Relaxed structures: R-3 ZnGeO3(0001) on F-43m InP(111)B

3 cells of ZnGeO3(0001) on 4 of InP(111)B, with [01-10] along [10-1]; the film is strained by −3.2% and −3.2% in the plane and +2.5% along its normal. The learned potential PET-MAD placed the film on the substrate, for up to three pairs of terminations. DFT then relaxed up to 6 Å on each side of the interface, with the rest of the substrate held and the rest of the film rigid, and the same atoms of each slab alone.

The interface (24 Ge, 28 In, 72 O, 28 P and 24 Zn atoms), relaxed in r2SCAN+rVV10:
176
Lattice="8.3241 0 0 -4.162 7.2089 0 0 0 53.76" pbc="T T F"
In 4.173 2.575 6.55
In -2.222 5.916 6.549
In 2.248 5.921 6.548
P 0.015 0.289 6.665
P -1.818 3.456 6.664
P 1.844 3.461 6.661
P 0.013 7.205 6.733
In 0.009 0.018 9.253
In -2.058 3.595 9.253
In 2.071 3.595 9.25
In 0.01 7.208 9.343
P 2.083 1.206 10.141
P 6.259 1.204 10.142
P 0.007 4.796 10.141
P 4.169 4.805 10.122
In 2.081 1.202 12.681
In 6.243 1.202 12.681
In 0 4.806 12.681
In 4.162 4.806 12.681
P 0 2.403 13.531
P 4.162 2.403 13.531
P -2.081 6.007 13.531
P 2.081 6.007 13.531
In 0 2.403 16.08
In 4.162 2.403 16.08
In -2.081 6.007 16.08
In 2.081 6.007 16.08
P 0 0 16.929
P 4.162 0 16.929
P -2.081 3.604 16.929
P 2.081 3.604 16.929
In 0 0 19.478
In 4.162 0 19.478
In -2.081 3.604 19.478
In 2.081 3.604 19.478
P 2.081 1.202 20.328
P 6.243 1.202 20.328
P 0 4.806 20.328
P 4.162 4.806 20.328
In 2.081 1.202 22.876
In 6.243 1.202 22.876
In 0 4.806 22.876
In 4.162 4.806 22.876
P -0.026 2.415 23.726
P 4.167 2.388 23.682
P 2.098 6.013 23.685
P -2.075 6.005 23.801
In 4.24 2.287 26.202
In 2.171 6.111 26.209
In -0.231 2.453 26.27
In -2.071 5.985 26.401
P 2.057 3.58 26.726
P 0.046 0.108 27.169
P 0.097 7.135 27.191
P 6.054 3.611 27.342
In 2.139 3.481 29.11
Zn 0.054 0.555 29.403
Zn 0.822 6.981 29.371
Zn 5.324 3.464 29.627
O 2.478 6.82 30.431
O 5.072 1.688 30.456
O -0.613 1.967 30.536
O 3.604 4.268 30.483
O 2.332 2.028 30.625
O -1.688 4.422 30.578
O -3.231 6.526 30.564
O -0.621 6.786 30.597
O 1.004 4.221 30.663
Ge 3.652 1.105 31.542
Ge -0.463 3.512 31.529
Ge 3.699 5.853 31.498
Ge 6.473 1.104 31.671
Ge -1.849 5.91 31.662
Ge 2.271 3.462 31.893
O 7.698 0.14 32.662
O 2.466 0.253 32.728
O 5.046 0.478 32.661
O 3.597 2.568 32.746
O 6.621 2.643 32.664
O -0.598 4.975 32.728
O 2.488 5.062 32.709
O 5.03 5.252 32.685
O 0.83 2.849 32.794
Zn 0.892 5.938 33.538
Zn 0.875 1.03 33.552
Zn 5.132 3.513 33.577
Zn 3.682 1.097 34.419
Zn -0.461 3.508 34.41
Zn 3.691 5.896 34.401
O -0.412 1.734 35.266
O 2.131 1.929 35.264
O 5.193 2.031 35.266
O 3.75 4.136 35.266
O -2.03 4.332 35.264
O 1.031 4.434 35.266
O -0.412 6.539 35.266
O 2.132 6.735 35.264
O -3.131 6.837 35.266
Ge 6.467 1.096 36.206
Ge 2.305 3.499 36.206
Ge -1.857 5.902 36.206
Ge 0.917 1.097 36.481
Ge 5.079 3.5 36.481
Ge 0.917 5.903 36.481
O 2.191 0.161 37.421
O 5.251 0.265 37.42
O 7.795 0.461 37.422
O 6.353 2.564 37.421
O 1.089 2.668 37.42
O 3.633 2.863 37.422
O 2.191 4.967 37.421
O 5.251 5.071 37.42
O -0.529 5.266 37.422
Zn 3.691 1.097 38.287
Zn -0.471 3.499 38.287
Zn 3.691 5.902 38.287
Zn 6.467 1.097 39.113
Zn 2.304 3.5 39.113
Zn -1.858 5.903 39.113
O 2.363 1.734 39.978
O 4.906 1.929 39.977
O -0.357 2.031 39.978
O -1.799 4.136 39.978
O 0.744 4.332 39.977
O 3.805 4.434 39.978
O 2.363 6.539 39.978
O -3.418 6.735 39.977
O -0.357 6.837 39.978
Ge 0.917 1.096 40.918
Ge 5.079 3.499 40.918
Ge 0.917 5.902 40.918
Ge 3.692 1.097 41.193
Ge -0.47 3.5 41.193
Ge 3.692 5.903 41.193
O 4.966 0.161 42.133
O 8.025 0.265 42.133
O 2.245 0.461 42.134
O 0.804 2.564 42.133
O 3.863 2.668 42.133
O 6.407 2.863 42.134
O 4.966 4.967 42.133
O -0.299 5.071 42.133
O 2.245 5.266 42.134
Zn 6.466 1.097 43.014
Zn 2.304 3.5 43.014
Zn -1.858 5.903 43.014
Zn 0.917 1.097 43.8
Zn 5.079 3.5 43.8
Zn 0.917 5.903 43.8
O 5.12 1.752 44.707
O -0.619 1.934 44.706
O 2.41 2.009 44.705
O 0.958 4.155 44.707
O 3.544 4.337 44.706
O -1.752 4.412 44.705
O -3.204 6.558 44.707
O -0.618 6.74 44.706
O 2.41 6.814 44.705
Ge 3.691 1.097 45.719
Ge -0.471 3.5 45.719
Ge 3.691 5.903 45.719
Ge 6.466 1.097 45.869
Ge 2.304 3.5 45.869
Ge -1.858 5.903 45.869
O 2.499 0.212 46.864
O 7.682 0.167 46.866
O 5.053 0.507 46.863
O 3.52 2.57 46.866
O 6.662 2.615 46.864
O 0.891 2.91 46.863
O -0.642 4.973 46.866
O 2.5 5.018 46.864
O 5.053 5.313 46.863
Zn 0.915 1.098 47.227
Zn 5.077 3.501 47.227
Zn 0.915 5.904 47.227

The strained slab of R-3 ZnGeO3(0001) alone (24 Ge, 72 O and 24 Zn atoms), relaxed in r2SCAN+rVV10:
120
Lattice="8.3241 0 0 -4.162 7.2089 0 0 0 30.24" pbc="T T F"
Zn 0.916 1.097 6.593
Zn 5.079 3.5 6.594
Zn 0.917 5.904 6.593
O 5.104 1.687 6.955
O -0.668 1.981 6.954
O 2.474 2.027 6.955
O 0.943 4.09 6.955
O -1.688 4.43 6.955
O 3.495 4.385 6.954
O -3.22 6.492 6.955
O -0.667 6.788 6.954
O 2.474 6.833 6.955
Ge 3.691 1.097 7.95
Ge -0.47 3.5 7.95
Ge 3.692 5.903 7.95
Ge 6.466 1.097 8.101
Ge 2.305 3.501 8.101
Ge -1.858 5.904 8.101
O 7.747 0.187 9.113
O 2.452 0.26 9.113
O 5.036 0.442 9.113
O 3.586 2.591 9.113
O 6.615 2.663 9.113
O 0.876 2.845 9.113
O -0.577 4.993 9.113
O 2.453 5.066 9.114
O 5.037 5.247 9.113
Zn 0.917 1.096 10.019
Zn 5.08 3.499 10.019
Zn 0.918 5.902 10.019
Zn 3.692 1.097 10.806
Zn -0.469 3.5 10.806
Zn 3.693 5.903 10.806
O -0.412 1.734 11.686
O 2.132 1.929 11.685
O 5.193 2.031 11.686
O 3.75 4.136 11.686
O -2.03 4.332 11.685
O 1.031 4.434 11.686
O -0.412 6.54 11.686
O 2.131 6.735 11.685
O -3.131 6.837 11.686
Ge 6.467 1.096 12.627
Ge 2.305 3.499 12.627
Ge -1.857 5.902 12.627
Ge 0.917 1.097 12.901
Ge 5.079 3.5 12.901
Ge 0.917 5.903 12.901
O 2.191 0.161 13.841
O 5.251 0.265 13.841
O 7.795 0.461 13.843
O 6.353 2.564 13.841
O 1.089 2.668 13.841
O 3.633 2.864 13.843
O 2.191 4.967 13.841
O 5.251 5.071 13.841
O -0.529 5.266 13.843
Zn 3.691 1.097 14.708
Zn -0.471 3.499 14.708
Zn 3.691 5.902 14.708
Zn 6.466 1.097 15.534
Zn 2.305 3.5 15.534
Zn -1.858 5.903 15.534
O 2.363 1.734 16.399
O 4.906 1.929 16.397
O -0.357 2.031 16.399
O -1.799 4.136 16.399
O 0.744 4.332 16.397
O 3.805 4.434 16.399
O 2.363 6.54 16.399
O -3.418 6.735 16.397
O -0.357 6.837 16.399
Ge 0.917 1.096 17.339
Ge 5.079 3.499 17.339
Ge 0.917 5.902 17.339
Ge 3.692 1.097 17.614
Ge -0.47 3.5 17.614
Ge 3.692 5.903 17.614
O 4.966 0.161 18.554
O 8.025 0.265 18.553
O 2.245 0.461 18.555
O 0.804 2.564 18.554
O 3.863 2.668 18.553
O 6.407 2.864 18.555
O 4.966 4.967 18.554
O -0.299 5.071 18.553
O 2.245 5.266 18.555
Zn 6.466 1.097 19.435
Zn 2.304 3.5 19.435
Zn -1.859 5.903 19.435
Zn 0.917 1.097 20.221
Zn 5.079 3.501 20.221
Zn 0.917 5.903 20.221
O 5.12 1.752 21.127
O -0.618 1.935 21.127
O 2.41 2.009 21.126
O 0.958 4.155 21.127
O 3.544 4.337 21.127
O -1.752 4.412 21.126
O -3.204 6.558 21.127
O -0.619 6.74 21.127
O 2.41 6.815 21.126
Ge 3.691 1.097 22.14
Ge -0.471 3.5 22.14
Ge 3.691 5.903 22.14
Ge 6.466 1.097 22.29
Ge 2.304 3.5 22.29
Ge -1.858 5.903 22.29
O 2.499 0.212 23.285
O 7.682 0.167 23.287
O 5.053 0.507 23.284
O 3.52 2.57 23.287
O 6.661 2.615 23.285
O 0.891 2.91 23.284
O -0.642 4.973 23.287
O 2.499 5.018 23.285
O 5.053 5.313 23.284
Zn 0.915 1.098 23.648
Zn 5.077 3.501 23.648
Zn 0.915 5.904 23.648

The interface (24 Ge, 28 In, 72 O, 28 P and 24 Zn atoms), relaxed in r2SCAN+rVV10:
176
Lattice="8.3241 0 0 -4.162 7.2089 0 0 0 56" pbc="T T F"
P -2.079 6.01 6.657
In -2.077 3.839 8.225
In -3.952 7.098 8.232
In -0.203 7.091 8.232
P 6.247 1.202 8.815
In 2.088 3.614 9.116
P 2.087 1.191 9.406
P -0.014 4.817 9.405
P 4.189 4.822 9.407
In 6.242 1.203 11.595
In 2.081 1.203 11.931
In 0.002 4.806 11.931
In 4.161 4.806 11.932
P 0 2.403 12.691
P 4.162 2.403 12.691
P -2.081 6.007 12.691
P 2.081 6.007 12.691
In 0 2.403 15.24
In 4.162 2.403 15.24
In -2.081 6.007 15.24
In 2.081 6.007 15.24
P 0 0 16.09
P 4.162 0 16.09
P -2.081 3.604 16.09
P 2.081 3.604 16.09
In 0 0 18.638
In 4.162 0 18.638
In -2.081 3.604 18.638
In 2.081 3.604 18.638
P 2.081 1.202 19.488
P 6.243 1.202 19.488
P 0 4.806 19.488
P 4.162 4.806 19.488
In 2.081 1.202 22.037
In 6.243 1.202 22.037
In 0 4.806 22.037
In 4.162 4.806 22.037
P 0 2.403 22.886
P 4.162 2.403 22.886
P -2.081 6.007 22.886
P 2.081 6.007 22.886
In 0.044 2.403 25.435
In -2.123 5.959 25.437
In 2.041 6.066 25.437
In 4.146 2.404 25.453
P 8.314 0.004 26.205
P -2.034 3.558 26.319
P 2.076 3.684 26.315
P -0.083 7.183 26.327
In 4.141 7.207 28.732
In 5.931 3.244 28.844
In 2.521 3.528 28.839
In 3.974 0.45 28.854
P 6.217 0.953 29.825
P 1.838 1.346 29.824
P 4.361 4.918 29.814
Zn 5.554 0.043 32.068
Zn 1.367 2.344 32.065
Zn 5.451 4.818 32.062
O -0.207 1.484 32.633
O -1.282 3.933 32.583
O 1.339 4.164 32.583
O -0.171 6.318 32.582
O 2.925 6.318 32.632
O -2.829 6.612 32.632
O 2.928 1.548 32.738
O 5.461 1.794 32.736
O 3.982 3.865 32.738
Ge 6.897 2.417 33.638
Ge 2.724 4.796 33.638
Ge -1.411 7.201 33.638
Ge -0.038 4.805 33.691
Ge 4.124 7.208 33.778
Ge 4.124 2.402 33.883
O -0.18 3.263 34.74
O 1.368 5.452 34.738
O -1.3 5.699 34.74
O 1.39 0.623 34.807
O 7.031 0.924 34.807
O 3.952 5.658 34.808
O 3.965 0.819 34.861
O 5.575 3.055 34.861
O 2.833 3.332 34.863
Zn 1.315 2.388 35.671
Zn 5.52 4.84 35.671
Zn 1.378 7.183 35.671
Zn 2.75 0.011 36.503
Zn 6.889 2.404 36.502
Zn 2.748 4.793 36.502
O 5.404 1.469 37.368
O 0.14 1.57 37.368
O 2.682 1.767 37.367
O 1.242 3.872 37.368
O 4.302 3.973 37.368
O -1.48 4.17 37.367
O -2.921 6.274 37.368
O 0.14 6.376 37.368
O 2.682 6.573 37.367
Ge 4.129 2.402 38.309
Ge -0.033 4.805 38.309
Ge 4.129 7.208 38.309
Ge 5.517 0 38.584
Ge 1.355 2.403 38.584
Ge 5.517 4.806 38.584
O 6.963 0.637 39.523
O 1.181 0.831 39.524
O 4.242 0.934 39.525
O 2.801 3.04 39.523
O 5.343 3.234 39.524
O 0.08 3.337 39.525
O -1.361 5.442 39.523
O 1.181 5.637 39.524
O 4.242 5.74 39.525
Zn 2.741 0 40.39
Zn 6.903 2.403 40.39
Zn 2.741 4.806 40.39
Zn 8.291 -0.001 41.216
Zn 4.129 2.402 41.216
Zn -0.033 4.805 41.216
O 2.629 1.469 42.081
O 5.689 1.57 42.081
O -0.092 1.767 42.08
O -1.533 3.872 42.081
O 1.527 3.973 42.081
O 4.07 4.17 42.08
O 2.629 6.274 42.081
O -2.635 6.376 42.081
O -0.092 6.573 42.08
Ge 1.354 2.402 43.021
Ge 5.516 4.805 43.021
Ge 1.354 7.208 43.021
Ge 2.742 0 43.296
Ge 6.904 2.403 43.296
Ge 2.742 4.806 43.296
O 4.189 0.637 44.236
O 6.731 0.831 44.236
O 1.468 0.934 44.237
O 0.026 3.04 44.236
O 2.569 3.234 44.236
O 5.63 3.337 44.237
O 4.189 5.442 44.236
O -1.593 5.637 44.236
O 1.468 5.74 44.237
Zn 8.291 0 45.117
Zn 4.129 2.403 45.117
Zn -0.033 4.806 45.117
Zn 5.517 0 45.903
Zn 1.355 2.403 45.903
Zn 5.517 4.806 45.903
O -0.138 1.493 46.81
O 2.89 1.566 46.808
O 5.474 1.748 46.809
O 4.024 3.896 46.81
O -1.272 3.969 46.808
O 1.312 4.151 46.809
O -0.138 6.299 46.81
O 2.89 6.372 46.808
O -2.85 6.554 46.809
Ge 2.742 0 47.822
Ge 6.904 2.403 47.822
Ge 2.742 4.806 47.822
Ge 8.291 0 47.972
Ge 4.129 2.403 47.972
Ge -0.033 4.806 47.972
O 1.379 0.59 48.967
O 3.932 0.885 48.969
O 7.074 0.929 48.966
O 5.542 2.993 48.967
O -0.23 3.288 48.969
O 2.911 3.332 48.966
O 1.379 5.396 48.967
O -1.25 5.735 48.966
O 3.932 5.691 48.969
Zn 5.517 0.002 49.33
Zn 1.355 2.405 49.33
Zn 5.517 4.808 49.33
